Relaxed structures: amorphous Zr50Hf40La10 oxynitride with 44% N

A learned potential made each cell by melting and quenching, and DFT then relaxed it at 0 K.

A cell of the glass, with its volume free (Hf16La4N28O36Zr20), relaxed in r2SCAN+rVV10:
104
Lattice="11.1942 0 0 0 11.1942 0 0 0 11.1942" pbc="T T T"
Zr 0.975 3.095 0.035
N 9.334 9.709 0.035
Zr 9.426 0.81 0.132
Hf 6.508 2.195 0.128
N 7.302 7.654 0.132
O 1.908 10.441 0.055
O 4.959 9.738 0.17
N 0.604 4.95 0.716
N 2.608 7.234 0.747
O 7.345 0.31 0.896
O 5.183 6.664 1.139
Zr 9.478 4.507 1.405
Zr 0.684 7.164 1.548
O 3.633 0.356 1.645
O 0.307 9.255 1.552
N 9.69 6.759 1.802
O 8.42 2.61 1.87
Zr 1.417 11.138 1.94
N 10.375 0.488 1.972
O 1.401 2.207 1.995
Zr 3.602 2.624 1.989
N 7.316 5.154 2.028
N 5.64 2.022 2.094
O 3.553 4.607 2.155
O 7.391 9.357 2.204
Hf 9.523 9.787 2.249
Zr 5.544 11.079 2.224
Zr 6.966 7.283 2.295
Zr 3.569 6.534 2.626
Zr 6.801 3.468 3.042
N 10.242 4.35 3.389
N 1.536 7.091 3.457
Zr 9.406 1.626 3.599
N 5.207 7.665 3.609
N 2.084 10.394 3.622
Hf 0.854 3.371 3.749
N 10.231 8.717 3.865
N 3.092 2.584 4.004
Hf 9.868 6.453 3.976
N 8.577 10.991 4.126
N 5.258 10.992 4.183
N 7.895 7.124 4.33
Hf 0.999 9.03 4.55
O 11.184 1.817 4.58
O 5.643 4.23 4.631
N 7.697 2.458 4.743
O 3.711 5.855 4.869
Hf 5.957 6.263 5.092
Hf 8.578 9.028 5.062
Hf 4.763 9.166 5.15
Hf 6.949 0.507 5.319
N 1.452 4.353 5.439
La 2.817 0.721 5.452
Hf 3.531 3.895 5.481
Zr 1.7 6.392 5.63
N 10.914 6.92 5.764
O 2.631 8.335 5.815
O 6.699 9.545 5.816
O 1.064 10.451 6.156
Hf 6.787 3.587 6.362
O 7.299 5.487 6.399
O 5.236 7.501 6.521
O 4.016 10.297 6.62
O 5.82 1.696 6.79
O 9.369 8.946 6.846
O 8.144 0.377 7.013
O 2.712 2.734 7
O 4.804 4.555 7.146
La 10.455 0.042 7.497
Zr 0.835 3.907 7.523
Hf 2.39 9.518 7.71
N 1.71 6.181 7.781
Hf 10.724 7.361 7.809
O 10.569 2.529 7.912
Zr 4.148 6.429 8.032
La 7.134 8.206 7.96
O 7.668 3.156 8.082
O 10.433 5.127 8.32
N 0.454 9.191 8.419
Hf 6.888 1.021 8.478
O 8.991 7.329 8.827
O 2.779 11.155 8.822
O 3.43 8.288 8.935
La 3.93 3.178 9.145
O 7.063 10.248 9.15
Hf 9.299 3.666 9.176
N 5.675 6.766 9.328
N 1.578 3.82 9.44
O 10.75 0.35 9.898
N 5.366 1.209 9.934
O 3.519 5.7 9.887
O 8.101 1.789 9.997
Zr 1.532 5.889 10.042
N 0.114 7.433 10.449
Zr 0.21 9.567 10.453
Hf 3.649 0.149 10.6
N 8.582 5.065 10.627
Zr 4.247 7.733 10.819
N 5.506 3.827 10.888
Zr 6.502 5.536 10.939
Zr 9.252 7.111 10.858
O 10.162 2.86 11.015
O 2.917 2.073 11.094
Zr 7.228 9.644 11.113

A cell of the glass, with its volume free (Hf16La4N28O36Zr20), relaxed in r2SCAN+rVV10:
104
Lattice="11.1575 0 0 0 11.1575 0 0 0 11.1575" pbc="T T T"
Zr 4.979 10.021 0.123
O 0.494 1.787 0.195
O 3.226 2.905 0.213
O 1.235 5.708 0.169
O 5.785 2.376 0.258
Zr 2.651 7.292 0.277
O 6.83 5.322 0.437
O 9.716 9.758 0.394
Zr 7.434 3.535 0.827
N 9.606 6.509 0.97
N 3.494 0.027 1.182
N 1.275 8.756 1.173
Hf 7.487 7.125 1.28
O 3.965 8.465 1.512
Zr 4.279 1.899 1.594
O 9.291 3.261 1.632
Hf 8.112 10.566 1.629
Zr 10.572 8.198 1.932
O 3.264 6.078 1.983
Zr 10.973 1.883 2.072
N 0.766 3.763 2.067
O 0.634 11.076 2.249
N 8.382 8.74 2.4
Zr 2.55 9.924 2.472
N 6.515 0.446 2.576
Zr 10.193 4.984 2.632
O 9.296 0.667 2.712
O 3.637 3.526 2.682
O 0.49 6.491 2.864
N 6.528 3.459 2.968
Hf 2.091 4.888 3.173
N 6.61 6.892 3.159
Zr 4.493 7.214 3.212
Hf 7.66 1.876 3.743
O 3.765 1.165 3.754
O 9.059 6.262 3.94
N 4.311 9.22 3.855
O 10.404 8.84 3.951
O 8.913 3.652 4.111
N 0.447 1.693 4.174
Hf 7.25 5.102 4.236
Zr 5.445 10.916 4.174
Zr 10.736 10.865 4.336
Zr 4.698 3.299 4.416
Zr 8.208 8.145 4.367
O 0.137 4.612 4.506
O 2.81 7.076 4.522
N 1.766 10.379 4.734
N 5.175 5.258 4.785
O 2.664 3.975 4.906
O 7.102 9.875 5.036
Zr 2.21 1.2 5.122
N 6.168 1.693 5.145
O 9.123 1.209 5.183
La 0.342 6.84 5.298
Zr 10.406 2.933 5.365
Hf 3.143 8.938 5.592
O 6.884 7.525 6.01
O 3.688 2.224 6.344
O 9.54 7.804 6.334
O 10.409 10.605 6.314
N 7.471 5.049 6.364
N 4.433 10.537 6.46
O 0.883 2.514 6.682
Hf 5.542 6.008 6.655
N 1.803 8.177 6.917
Hf 6.239 9.314 6.879
Zr 5.43 1.302 7.031
Zr 2.43 3.861 6.963
Hf 9.066 0.679 7.257
N 1.047 5.391 7.344
N 9.452 2.733 7.417
N 4.575 7.912 7.423
O 3.882 5.138 7.532
Zr 8.365 6.92 7.695
N 7.173 0.101 7.798
La 0.019 9.139 7.953
Zr 7.8 3.943 8.102
Hf 2.527 6.76 8.205
N 5.973 2.826 8.276
Hf 10.981 3.917 8.318
N 7.145 8.489 8.493
Hf 3.541 10.152 8.504
N 9.43 5.352 8.588
O 6.414 5.801 8.646
O 1.679 10.693 8.76
O 9.742 10.86 8.952
O 1.928 3.514 9.063
O 9.576 7.898 9.344
N 4.766 0.28 9.442
Hf 5.452 7.493 9.507
O 1.121 7.459 9.566
Hf 6.59 1.288 9.752
La 4.556 4.099 9.815
Zr 8.272 9.604 9.792
N 3.794 6.273 9.969
O 7.949 2.872 10.11
N 3.804 8.886 10.06
O 10.754 4.149 10.275
Hf 10.597 6.267 10.265
La 0.716 10.706 10.905
N 7.173 10.932 10.98
Hf 1.372 3.671 11.137
N 6.496 8.321 11.152

A cell of the glass, with its volume free (Hf16La4N28O36Zr20), relaxed in r2SCAN+rVV10:
104
Lattice="11.1166 0 0 0 11.1166 0 0 0 11.1166" pbc="T T T"
Zr 9.385 9.438 0.038
Hf 7.922 5.568 0.098
N 11.039 10.522 0.089
Hf 0.439 1.592 0.169
Zr 3.689 10.984 0.167
O 1.779 6.272 0.345
O 4.261 1.925 0.564
N 5.568 9.897 0.737
N 6.416 4.455 0.804
O 9.566 1.812 0.905
O 6.934 1.909 0.926
N 10.182 5.237 0.858
O 10.567 8.011 1.144
Zr 1.279 4.422 1.428
O 4.784 7.161 1.662
Zr 1.306 9.529 1.737
Zr 6.882 0.163 1.818
Hf 6.556 8.132 1.764
O 2.433 0.19 1.918
O 8.25 9.521 1.952
N 0.717 2.521 2.094
N 7.731 6.462 2.238
Zr 5.196 5.231 2.31
N 3.262 4.308 2.441
Zr 4.222 2.343 2.602
La 8.454 3.008 2.62
Hf 9.761 6.311 2.579
O 5.288 0.5 3.092
N 2.182 8.22 3.08
N 5.897 3.36 3.324
O 0.724 5.788 3.311
O 8.172 0.677 3.396
N 0.236 10.491 3.427
Zr 1.238 1.234 3.557
O 6.004 8.697 3.633
Hf 9.409 10.022 3.662
O 9.857 7.937 3.877
O 9.329 4.932 4.09
Zr 3.987 8.04 4.1
N 3.194 1.776 4.282
Zr 2.607 5.059 4.343
N 4.731 5.928 4.261
Zr 0.802 7.581 4.485
Hf 4.482 0.284 4.942
O 1.156 3.532 4.851
La 7.372 7.252 5.076
Hf 5.513 3.983 5.227
N 3.396 9.804 5.258
N 2.616 6.943 5.532
N 8.731 10.095 5.536
N 9.47 2.352 5.606
Hf 10.502 4.245 5.603
O 0.971 1.032 5.753
Zr 7.976 0.921 5.856
N 3.628 4.191 6.03
O 0.261 6.042 6.131
O 5.222 7.993 6.134
O 0.36 8.665 6.221
Hf 2.347 2.56 6.313
O 6.263 2.389 6.351
N 6.41 5.402 6.394
Hf 1.585 10.249 6.362
O 5.809 10.974 6.47
Zr 4.342 6.221 6.693
O 3.485 0.902 6.863
O 8.563 7.703 7.01
Zr 4.523 9.473 7.409
Hf 9.46 9.697 7.436
Zr 10.612 1.563 7.458
O 9.768 4.244 7.551
Hf 1.323 7.107 7.584
N 8.613 0.625 7.764
N 1.111 3.134 7.799
La 7.548 3.962 7.855
N 2.549 9.177 7.907
N 0.145 10.748 7.856
Zr 5.188 1.38 8.001
N 3.109 6.224 8.345
Hf 7.708 7.308 8.747
O 5.734 8.258 8.716
O 4.124 2.946 8.757
O 0.684 5.642 8.987
Zr 2.506 4.271 9.161
O 0.293 8.173 9.216
N 8.512 9.176 9.243
N 4.908 10.845 9.194
O 6.58 2.262 9.336
Hf 10.571 4.026 9.43
O 6.755 5.573 9.386
N 10.387 1.947 9.531
Zr 1.288 10.041 9.524
O 9.281 6.383 9.714
Zr 6.474 9.779 10.004
O 2.106 0.707 10.186
O 8.622 3.813 10.162
Zr 8.491 1.712 10.301
La 3.835 7.184 10.56
Hf 5.332 3.29 10.667
N 1.187 3.549 10.675
O 3.942 4.745 10.65
Hf 0.027 6.748 10.699
O 7.19 7.704 10.941
O 7.917 10.948 10.992
N 2.572 9.261 11.115

A cell of the glass, with its volume free (Hf16La4N28O34Zr19), relaxed in r2SCAN+rVV10:
101
Lattice="11.0718 0 0 0 11.0718 0 0 0 11.0718" pbc="T T T"
La 5.472 9.877 0.126
Zr 2.334 3.506 0.186
N 3.992 7.887 0.239
O 9.276 8.644 0.283
Zr 1.231 0.261 0.64
Zr 7.86 6.915 0.654
Hf 10.386 4.226 0.903
N 3.247 5.342 1.182
Zr 10.991 7.571 1.167
Hf 5.796 1.824 1.336
O 3.912 2.85 1.529
N 7.146 0.313 1.588
N 1.069 2.428 1.592
O 7.034 8.554 1.619
O 5.847 6.152 1.705
Zr 3.159 7.438 2.035
Zr 8.53 9.966 2.008
N 1.5 8.634 2.069
O 10.384 11.042 2.234
N 0.304 5.764 2.393
N 9.408 3.196 2.511
Zr 4.645 4.57 2.527
O 8.322 5.989 2.647
O 1.792 0.107 2.802
O 6.329 3.164 2.789
N 4.539 0.711 2.894
N 9.98 8.383 2.906
Hf 10.78 1.861 3.036
Hf 2.853 1.953 3.054
O 4.446 8.672 3.083
Hf 0.417 9.663 3.516
Zr 7.98 4.077 3.61
O 3.521 6.116 3.775
La 6.464 7.614 3.769
Hf 1.621 5.099 3.902
Zr 9.979 6.6 3.884
Zr 3.568 10.236 4.032
N 3.422 3.662 4.057
O 7.853 9.822 4.113
O 0.815 3.241 4.195
La 6.589 0.862 4.419
O 6.182 5.288 4.438
O 10.834 0.81 4.856
O 2.586 0.948 5.007
O 9.287 4.922 5.08
N 1.872 9.421 5.14
O 8.074 2.708 5.208
N 0.588 6.39 5.217
O 8.533 7.4 5.367
Hf 4.529 4.831 5.458
O 4.897 10.424 5.527
O 10.542 9.39 5.715
N 5.306 2.752 5.762
La 10.552 3.011 6.176
Zr 8.527 9.353 6.186
Hf 0.947 10.958 6.221
Zr 3.461 2.161 6.304
N 7.372 0.066 6.649
O 2.652 4.05 6.581
O 4.223 6.529 6.551
Hf 0.941 7.953 6.573
Zr 6.941 3.471 6.834
Hf 9.366 6.073 6.822
O 6.624 8.396 7.051
O 1.714 1.381 7.42
Zr 5.633 10.192 7.471
N 5.235 4.54 7.644
O 10.617 4.763 7.775
N 7.783 5.268 7.767
O 4.322 1.105 7.947
N 9.977 1.634 7.907
N 10.306 7.538 7.883
Hf 3.264 5.309 8.023
Zr 6.116 6.54 7.987
O 1.836 6.781 8.143
N 1.277 9.718 8.057
O 9.17 9.906 8.115
Hf 8.212 0.637 8.407
N 7.099 2.51 8.608
O 4.085 9.574 8.737
Zr 2.66 0.213 8.915
O 4.252 6.786 9.097
O 6.668 10.548 9.244
Hf 10.653 9.334 9.341
Zr 5.187 2.674 9.413
Hf 0.025 6.05 9.365
Hf 10.9 2.099 9.623
O 3.659 4.185 9.704
Hf 2.756 8.254 9.656
Zr 7.877 4.184 9.865
N 6.767 6.432 10.068
N 1.999 1.662 10.24
N 0.726 4.322 10.342
N 0.781 7.798 10.335
N 10.764 0.097 10.374
N 9.344 3 10.613
O 4.921 1.101 10.703
O 2.549 10.132 10.686
Zr 4.836 5.905 10.9
N 6.141 3.677 10.958
N 9.58 5.883 10.957

A cell of the glass, with its volume free (Hf16La4N28O36Zr20), relaxed in r2SCAN+rVV10:
104
Lattice="11.2299 0 0 0 11.2299 0 0 0 11.2299" pbc="T T T"
O 2.839 2.076 0.056
Zr 9.126 8.298 0.071
Hf 1.094 9.516 0.216
Zr 4.317 8.972 0.47
N 8.892 2.462 0.622
N 6.712 4.979 0.708
N 0.413 0.205 0.896
Hf 10.128 4.126 0.878
Zr 2.218 3.73 0.996
O 9.711 6.227 1.07
O 7.319 0.341 1.229
Hf 4.852 5.844 1.205
N 7.413 7.943 1.158
Zr 6.992 3 1.276
N 9.421 9.799 1.393
Zr 9.64 0.726 1.667
O 2.674 10.073 1.676
N 0.529 8.256 1.913
Hf 7.837 6.231 2.147
N 0.625 4.624 2.221
O 5.387 9.562 2.199
Hf 7.427 9.803 2.28
N 3.728 7.326 2.398
O 3.858 4.479 2.483
Hf 1.426 0.546 2.579
O 2.473 2.283 2.704
O 8.439 4.25 2.707
Hf 11.15 6.523 2.708
N 10.971 1.694 2.996
O 6.078 2.734 3.069
O 6.106 6.187 3.132
Zr 2.221 8.728 3.227
Zr 10.268 9.395 3.4
N 8.802 11.008 3.498
O 9.437 7.236 3.557
Hf 0.68 3.306 3.82
Zr 5.261 8.08 3.793
Zr 4.144 2.887 3.908
Hf 3.103 5.79 3.971
N 0.888 10.293 4.015
O 7.122 8.902 4.202
N 1.356 6.861 4.277
Zr 7.39 3.819 4.497
N 3.741 9.219 4.701
N 2.489 4.003 4.868
N 10.574 4.23 5.04
O 3.445 1.425 5.118
O 5.439 3.718 5.341
N 4.357 6.626 5.333
O 9.867 9.413 5.358
Zr 8.126 11.039 5.438
N 8.063 2.2 5.519
O 6.067 0.152 5.65
O 7.236 5.416 5.753
Hf 4.118 10.929 5.894
O 0.749 1.636 5.97
Hf 0.501 5.719 5.982
La 8.366 7.51 5.981
Zr 0.417 10.642 6.131
Hf 10.023 2.535 6.225
Zr 3.19 8.039 6.567
O 9.75 0.44 6.684
Hf 2.445 2.701 6.775
Hf 5.335 5.411 6.843
N 2.308 10.098 6.91
O 10.202 6.483 7.018
O 1.373 7.375 7.057
La 6.213 2.086 7.173
O 1.28 4.413 7.225
N 7.751 9.65 7.218
O 3.991 3.847 7.395
O 4.703 9.324 7.462
O 10.869 9.56 7.745
N 4.009 0.995 7.79
O 6.553 7.018 7.799
N 9.899 3.336 8.009
O 3.896 6.603 8.047
O 6.303 4.244 8.38
Zr 6.473 8.917 8.509
Zr 11.053 7.63 8.572
Zr 9.284 10.588 8.589
Hf 3.422 10.533 8.749
O 1.739 2.552 8.752
N 7.607 1.041 8.892
Zr 0.274 4.253 9.073
O 9.042 7.416 9.315
N 0.935 6.17 9.535
N 10.306 0.824 9.646
Zr 9.035 2.351 9.617
La 4.184 3.058 9.635
La 7.523 5.665 9.66
Hf 2.937 6.607 9.823
O 1.875 10.889 9.904
O 7.922 9.757 10.03
N 5.113 10.168 10.114
O 9.506 4.531 10.219
O 10.851 8.962 10.233
Zr 0.954 1.368 10.38
N 2.657 8.503 10.506
Zr 6.635 0.254 10.552
O 4.967 7.198 10.903
O 5.923 2.173 10.985
N 0.477 3.369 11.028
N 3.445 4.949 11.062

A cell of the glass, with its volume free (Hf16La4N28O36Zr20), relaxed in r2SCAN+rVV10:
104
Lattice="11.1709 0 0 0 11.1709 0 0 0 11.1709" pbc="T T T"
O 6.49 7.528 0.139
Hf 6.752 0.524 0.328
N 2.407 2.184 0.329
N 3.93 4.606 0.319
Zr 2.736 6.308 0.307
O 3.365 9.794 0.552
N 6.728 4.981 0.757
N 9.104 7.968 0.925
Zr 3.781 0.569 1.106
O 10.469 2.739 1.139
O 9.39 5.323 1.056
O 7.361 2.275 1.235
Zr 4.976 8.55 1.232
N 0.63 7.586 1.544
N 8.196 10.752 1.495
O 1.552 5.006 1.592
Hf 7.73 6.54 1.676
N 5.521 10.651 1.739
Hf 1.821 9.325 1.763
O 11.02 10.059 1.758
Zr 2.843 3.447 1.866
N 3.339 7.488 2.127
O 2.094 0.214 2.219
O 4.493 2.238 2.244
Zr 6.215 3.665 2.278
La 9.897 0.812 2.423
Hf 10.209 8.431 2.524
Hf 9.708 4.094 2.646
O 6.113 7.457 2.81
Hf 1.216 6.336 3.065
O 4.581 4.626 3.289
N 7.78 4.694 3.275
O 8.779 7.224 3.494
Zr 6.447 0.085 3.617
O 1.979 9.352 3.828
O 2.154 2.845 3.855
N 10.964 5.068 3.888
Zr 4.269 6.575 3.85
O 6.528 2.294 4.055
O 9.408 2.71 4.182
Zr 2.019 0.16 4.255
O 0.173 7.722 4.339
N 4.547 0.248 4.391
N 0.101 0.432 4.385
N 2.47 6.015 4.65
O 8.425 0.222 4.692
Zr 7.171 7.645 4.745
N 6.492 9.53 4.927
La 4.353 2.554 4.95
Hf 1.167 4.062 5.244
Zr 7.736 3.674 5.272
O 3.901 8.449 5.31
O 5.699 6.382 5.44
Hf 10.065 6.419 5.351
Hf 10.034 1.29 5.667
Zr 2.003 7.972 5.673
N 8.793 8.054 6.058
Zr 4.751 10.286 6.107
O 2.795 0.509 6.221
N 8.613 5.284 6.264
Zr 7.976 10.191 6.402
N 0.253 2.691 6.525
O 2.76 3.797 6.503
O 5.912 3.755 6.549
N 0.276 5.538 6.739
N 6.293 0.34 6.953
N 8.485 2.564 7.035
N 9.802 11.02 7.245
Hf 5.089 5.611 7.253
O 3.193 6.729 7.324
N 1.341 8.899 7.369
Zr 2.022 1.865 7.503
Hf 9.906 4.116 7.574
O 7.139 8.942 7.854
Hf 6.23 2.124 7.967
Zr 8.399 7.235 7.96
O 4.169 2.061 8.128
Zr 1.998 5.188 8.122
O 4.291 9.338 8.272
N 6.293 6.596 8.538
Hf 0.007 9.897 8.648
Zr 9.204 1.199 8.712
O 4.017 4.845 8.796
O 1.192 0.676 8.881
Hf 2.609 8.247 8.926
O 9.183 5.49 9.024
O 1.89 3.272 9.127
N 9.624 8.485 9.185
N 10.271 2.894 9.313
Hf 5.822 8.588 9.307
O 7.421 1.462 9.604
O 6.072 3.687 9.553
N 1.658 6.39 9.703
Zr 3.847 2.99 10.006
O 1.234 9.128 10.11
N 10.212 0.195 10.299
O 6.947 10.002 10.307
Zr 5.548 5.626 10.405
Hf 0.442 1.892 10.479
N 4.164 7.532 10.472
La 10.61 6.77 10.612
O 4.916 1.295 10.731
La 8.333 3.687 10.692
Zr 8.924 9.708 11.022
